Relaxed structures from a DFT study of the aqueous cleavage of the Si-O bond of Si(OSiH3)2(OCH3)-OSiH3 (a cluster model of SiO2) by acid hydrolysis with H3O⁺; 3 further explicit waters

They can include metastable forms and fragments. Learned potentials proposed many of the starting structures.

The reactants' complex (1 C, 21 H, 8 O and 4 Si atoms, charge +1, singlet), relaxed in B3LYP-D4 in a continuum of water:
34
pbc="F F F"
C 0.256 0.318 -2.724
O 0.527 0.6 -1.341
Si 0.647 -0.503 -0.148
O -0.806 -1.198 0.094
Si -1.476 -2.476 0.933
O 1.755 -1.617 -0.493
Si 2.308 -3.072 -1.039
O 1.076 0.312 1.193
Si 2.467 0.939 1.874
O -1.246 1.218 2.638
O -2.143 2.454 0.565
O -0.008 3.194 -0.637
O -2.92 0.495 -0.915
H 0.973 -0.42 -3.114
H -0.769 -0.064 -2.842
H 0.361 1.257 -3.282
H -0.456 -3.538 1.081
H -2.631 -2.956 0.147
H -1.914 -1.992 2.262
H 3.31 -2.822 -2.1
H 2.931 -3.794 0.092
H 1.174 -3.855 -1.582
H 3.17 1.764 0.865
H 3.333 -0.174 2.321
H 2.037 1.764 3.021
H -1.817 0.489 2.93
H -1.837 1.979 1.42
H -0.45 0.789 2.266
H -1.288 2.815 0.115
H -2.495 1.716 -0.053
H 0.318 2.305 -0.914
H 0.674 3.551 -0.047
H -2.216 -0.157 -0.725
H -2.845 0.678 -1.865

The products' complex (1 C, 21 H, 8 O and 4 Si atoms, charge +1, singlet), relaxed in B3LYP-D4 in a continuum of water:
34
pbc="F F F"
C 0.452 -1.532 2.135
O 0.002 -0.421 1.337
Si -0.907 -0.568 -0.034
O -2.359 -1.16 0.34
Si -3.52 -2.33 0.279
O -0.123 -1.532 -1.063
Si 0.136 -2.871 -1.987
O 1.26 1.748 -1.539
Si 2.134 0.792 -2.585
O 2.453 2.809 0.675
O -1.096 0.932 -0.63
O 0.509 1.968 2.209
O -1.547 3.027 1.156
H -0.411 -2.075 2.55
H 1.06 -1.129 2.955
H 1.061 -2.215 1.525
H -4.79 -1.711 -0.162
H -3.681 -2.913 1.63
H -3.104 -3.381 -0.681
H 1.528 -2.823 -2.483
H -0.81 -2.874 -3.127
H -0.069 -4.085 -1.162
H 3.09 1.618 -3.364
H 1.143 0.171 -3.49
H 2.884 -0.249 -1.843
H 1.732 2.164 -0.773
H 3.327 2.438 0.884
H 2.576 3.773 0.665
H -0.267 1.332 -1.016
H 0.355 1.009 1.911
H 1.294 2.315 1.672
H -0.33 2.477 1.875
H -1.62 2.336 0.459
H -2.36 2.96 1.681

An intermediate (1 C, 21 H, 8 O and 4 Si atoms, charge +1, singlet), relaxed in B3LYP-D4 in a continuum of water:
34
pbc="F F F"
C -1.301 -0.913 2.491
O -0.82 -0.98 1.152
Si -0.138 0.152 0.179
O -0.564 -1.137 -1.191
Si -1.412 -2.578 -0.894
O -1.017 1.292 -0.589
Si -2.177 1.534 -1.732
O 1.441 0.055 -0.222
Si 2.737 -0.906 -0.527
O 0.611 -0.71 -3.412
O 0.172 1.309 1.55
O 2.019 0.617 3.246
O 0.546 3.811 0.969
H -0.471 -0.794 3.202
H -1.821 -1.858 2.701
H -2.007 -0.078 2.616
H -0.644 -3.486 -0.022
H -1.533 -3.178 -2.244
H -2.754 -2.279 -0.363
H -3.31 0.603 -1.517
H -2.641 2.932 -1.6
H -1.615 1.321 -3.088
H 3.508 -1.085 0.728
H 3.585 -0.238 -1.54
H 2.301 -2.231 -1.028
H -0.118 -1.001 -2.107
H 0.022 -0.251 -4.034
H 0.887 -1.519 -3.871
H 0.888 1.045 2.216
H 0.314 2.283 1.302
H 2.715 0.093 2.816
H 1.656 0.032 3.931
H -0.263 4.219 0.619
H 1.204 3.922 0.263

An intermediate (1 C, 21 H, 8 O and 4 Si atoms, charge +1, singlet), relaxed in B3LYP-D4 in a continuum of water:
34
pbc="F F F"
C 0.751 -0.071 2.524
O -0.103 -0.075 1.386
Si 0.226 0.017 -0.221
O 0.207 1.459 -0.984
Si -0.586 2.901 -1.045
O 0.354 -1.342 -1.113
Si -0.307 -2.828 -1.371
O -1.709 -0.075 -0.343
Si -2.732 -0.195 1.006
O 3.318 -2.018 0.677
O 2.027 0.105 -0.059
O 3.07 2.3 0.839
O -2.63 0.01 -2.721
H 1.342 0.855 2.572
H 0.112 -0.134 3.416
H 1.433 -0.934 2.509
H -1.682 2.839 -2.04
H 0.393 3.937 -1.446
H -1.146 3.227 0.289
H -1.326 -2.747 -2.445
H 0.781 -3.742 -1.784
H -0.94 -3.326 -0.127
H -2.616 0.998 1.865
H -4.084 -0.234 0.397
H -2.491 -1.45 1.742
H 3.395 -2.655 -0.052
H -2.121 -0.04 -1.282
H 2.829 -2.491 1.37
H 2.448 0.953 0.304
H 2.541 -0.716 0.238
H 3.065 2.996 0.162
H 2.535 2.657 1.567
H -3.011 -0.84 -2.994
H -3.343 0.659 -2.836

An intermediate (1 C, 21 H, 8 O and 4 Si atoms, charge +1, singlet), relaxed in B3LYP-D4 in a continuum of water:
34
pbc="F F F"
C -3.037 0.193 0.796
O -2.097 -0.496 -0.052
Si -0.281 0.043 -0.21
O -0.072 -0.09 1.401
Si 0.402 -1.007 2.677
O -0.797 1.47 -0.792
Si -0.553 3.086 -0.966
O -0.101 -1.232 -1.213
Si 0.902 -2.495 -1.548
O 1.519 0.464 -0.399
O 2.592 2.096 1.324
O 2.278 1.048 -2.82
O -2.408 -3.04 0.363
H -2.987 1.26 0.553
H -4.041 -0.193 0.581
H -2.784 0.035 1.854
H -0.28 -2.324 2.628
H 1.87 -1.214 2.638
H 0.028 -0.29 3.917
H 0.062 3.64 0.265
H -1.869 3.722 -1.202
H 0.342 3.339 -2.121
H 1.517 -2.99 -0.293
H 0.087 -3.565 -2.166
H 1.965 -2.071 -2.489
H -1.725 -3.349 0.981
H 1.938 1.086 0.279
H 1.86 0.701 -1.321
H 1.961 2.801 1.546
H 2.796 1.668 2.172
H 3.191 0.798 -3.037
H 2.232 2.004 -2.985
H -2.31 -3.604 -0.421
H -2.201 -1.498 0.061

An intermediate (1 C, 21 H, 8 O and 4 Si atoms, charge +1, singlet), relaxed in B3LYP-D4 in a continuum of water:
34
pbc="F F F"
C 1.796 0.926 1.86
O 0.442 0.9 1.355
Si -0.081 0.001 -0.22
O -0.696 -0.814 -1.806
Si -2.044 -0.323 -2.719
O 1.34 0.404 -0.905
Si 2.105 0.648 -2.342
O -1.353 1.027 -0.363
Si -1.765 2.601 -0.064
O 0.404 -3.008 -2.422
O -1.129 0.469 3.311
O -0.24 -1.441 0.527
O 0.174 -1.923 3.211
H 2.2 -0.094 1.922
H 2.405 1.535 1.183
H 1.769 1.382 2.857
H -1.834 1.06 -3.185
H -2.059 -1.263 -3.86
H -3.277 -0.457 -1.921
H 3.352 1.392 -2.062
H 1.239 1.435 -3.253
H 2.429 -0.655 -2.973
H -0.634 3.494 -0.408
H -2.932 2.908 -0.92
H -2.126 2.774 1.361
H 1.312 -2.848 -2.731
H -0.023 -1.55 1.482
H 0.5 -3.582 -1.643
H -0.964 1.025 4.088
H -0.752 -0.417 3.524
H -0.215 0.799 2.14
H -0.248 -1.717 -2.049
H 1.089 -1.911 3.535
H -0.185 -2.78 3.49

An intermediate (1 C, 21 H, 8 O and 4 Si atoms, charge +1, singlet), relaxed in B3LYP-D4 in a continuum of water:
34
pbc="F F F"
C -2.255 0.282 -2.22
O -1.865 0.417 -0.838
Si -0.168 -0.05 -0.195
O 0.532 0.506 -1.561
Si 1.824 0.273 -2.556
O -0.586 -1.637 -0.153
Si -1.893 -2.617 0.098
O 1.511 -0.594 0.497
Si 1.924 -2.183 0.929
O 3.087 1.215 1.184
O -3.068 2.491 0.102
O -0.462 0.956 1.052
O 1.234 1.622 3.12
H -1.867 1.128 -2.804
H -3.351 0.252 -2.263
H -1.844 -0.656 -2.605
H 1.466 0.818 -3.885
H 3.009 0.989 -2.025
H 2.13 -1.173 -2.668
H -2.684 -2.122 1.25
H -2.745 -2.656 -1.113
H -1.367 -3.969 0.388
H 3.301 -2.061 1.458
H 1.904 -3.05 -0.263
H 1.014 -2.675 1.982
H -2.318 1.228 -0.418
H 2.55 1.564 1.937
H 3.142 1.934 0.534
H -2.83 2.661 1.027
H -4.032 2.371 0.108
H 0.183 1.086 1.783
H 2.202 0.166 0.734
H 1.336 1.01 3.867
H 0.986 2.472 3.517
